Relaxed structures from a DFT study of perovskite CaTiO3 with 1 Ta for Ti and 1 N for O in 8 formula units; lowest arrangement found, stress-free

They can include metastable forms, forms that only their symmetry keeps from distorting, and reference structures, such as a clean host or a free molecule. Many lattices were held, and may come from another functional. Learned potentials proposed many of the starting structures, and made any amorphous part.

A crystal, started in the perovskite structure (8 Ca, 1 N, 23 O, 1 Ta and 7 Ti atoms), relaxed in PBEsol with the lattice free:
40
Lattice="7.6343 -0.0764 0.0016 -0.0765 7.6898 0.0045 0.0016 0.0046 7.6141" pbc="T T T"
Ca 4.05 3.634 0.013
Ca 3.965 7.453 0.028
Ca 0.14 7.592 0.033
O 2.23 -0.002 1.537
O 3.777 5.443 1.522
O 0.016 1.643 1.575
O 6.026 3.805 1.588
Ti 5.733 1.835 1.917
Ti 1.927 1.852 1.891
Ti 1.905 5.692 1.876
Ti 5.738 5.673 1.922
O 5.455 -0.039 2.18
O 3.841 2.202 2.181
O 1.603 3.859 2.204
O -0.036 6.095 2.236
Ca 7.484 0.086 3.802
Ca 3.727 0.195 3.797
O 1.72 1.562 3.757
O 6.11 2.074 3.787
Ca 3.593 3.887 3.785
Ca 7.491 3.923 3.791
O 5.433 5.341 3.786
O 2.318 5.981 3.759
O 1.576 3.833 5.326
O -0.053 6.074 5.308
O 5.435 -0.046 5.396
O 3.857 2.232 5.384
Ti 5.735 1.808 5.707
Ti 1.956 1.866 5.744
Ti 5.726 5.652 5.728
Ta 1.903 5.806 5.706
N 2.258 0.01 6.004
O 0.002 1.628 6.011
O 6.047 3.809 6
O 3.807 5.373 6.059
O 5.396 1.666 7.602
O 2.141 2.344 7.605
Ca 0.111 3.578 7.602
O 1.415 5.506 7.611
O 5.944 6.088 7.59

A crystal, started in the perovskite structure (8 Ca, 1 N, 23 O, 1 Ta and 7 Ti atoms), relaxed in r2SCAN+rVV10 with the lattice free:
40
Lattice="7.6447 -0.0664 0.0013 -0.0665 7.6909 0.0042 0.0013 0.0043 7.6276" pbc="T T T"
Ca 4.05 3.645 0.008
Ca 3.975 7.471 0.032
Ca 0.135 7.599 0.034
O 3.79 5.448 1.532
O 2.231 -0.002 1.554
O 0.018 1.642 1.589
O 6.037 3.807 1.596
Ti 1.933 1.867 1.894
Ti 5.749 1.855 1.915
Ti 1.914 5.703 1.88
Ti 5.749 5.691 1.927
O 5.467 -0.038 2.174
O 3.849 2.199 2.177
O 1.613 3.858 2.203
O -0.028 6.089 2.234
Ca 7.504 0.093 3.806
Ca 3.742 0.191 3.795
O 1.726 1.576 3.766
O 6.106 2.077 3.792
Ca 3.615 3.889 3.793
Ca 7.513 3.924 3.8
O 5.449 5.356 3.79
O 2.319 5.979 3.768
O -0.045 6.07 5.325
O 5.446 -0.044 5.41
O 3.864 2.234 5.404
O 1.584 3.835 5.352
Ti 5.748 1.825 5.716
Ti 1.96 1.866 5.749
Ti 5.739 5.672 5.735
Ta 1.914 5.814 5.717
N 2.257 0.009 6.011
O 0.001 1.628 6.012
O 6.058 3.814 5.999
O 3.818 5.377 6.058
O 5.416 1.671 7.615
O 2.142 2.334 7.621
Ca 0.112 3.593 7.611
O 1.438 5.51 7.626
O 5.959 6.08 7.601

A crystal, started in the perovskite structure (8 Ca, 1 N, 23 O, 1 Ta and 7 Ti atoms), relaxed in LDA with the lattice free:
40
Lattice="7.5653 -0.0834 0.002 -0.0838 7.6032 0.0065 0.002 0.0065 7.5402" pbc="T T T"
Ca 4.024 3.588 0.013
Ca 3.926 7.364 0.03
Ca 0.14 7.502 0.033
O 2.217 -0.021 1.514
O 3.745 5.358 1.506
O 0.015 1.602 1.557
O 5.978 3.736 1.573
Ti 5.69 1.835 1.885
Ti 1.903 1.87 1.878
Ti 5.662 5.635 1.896
Ti 1.876 5.665 1.861
O 3.805 2.166 2.173
O 1.579 3.798 2.197
O -0.035 6.02 2.233
O 5.317 7.539 2.18
O 1.7 1.522 3.726
Ca 3.541 3.851 3.74
Ca 7.402 3.902 3.747
O 2.313 5.915 3.724
Ca 7.402 0.09 3.763
Ca 3.693 0.219 3.76
O 6.065 2.036 3.755
O 5.377 5.247 3.756
O -0.059 6.006 5.247
O 3.821 2.204 5.322
O 1.545 3.776 5.26
O 5.295 7.528 5.346
Ti 5.691 1.842 5.648
Ti 5.651 5.636 5.646
Ti 1.928 1.852 5.683
Ta 1.882 5.74 5.654
N 2.253 0.007 5.963
O 0.003 1.589 5.964
O 5.997 3.738 5.951
O 3.77 5.287 6.012
O 5.339 1.627 7.533
O 2.124 2.328 7.534
Ca 0.109 3.541 7.528
O 1.386 5.434 7.544
O 5.892 6.005 7.525
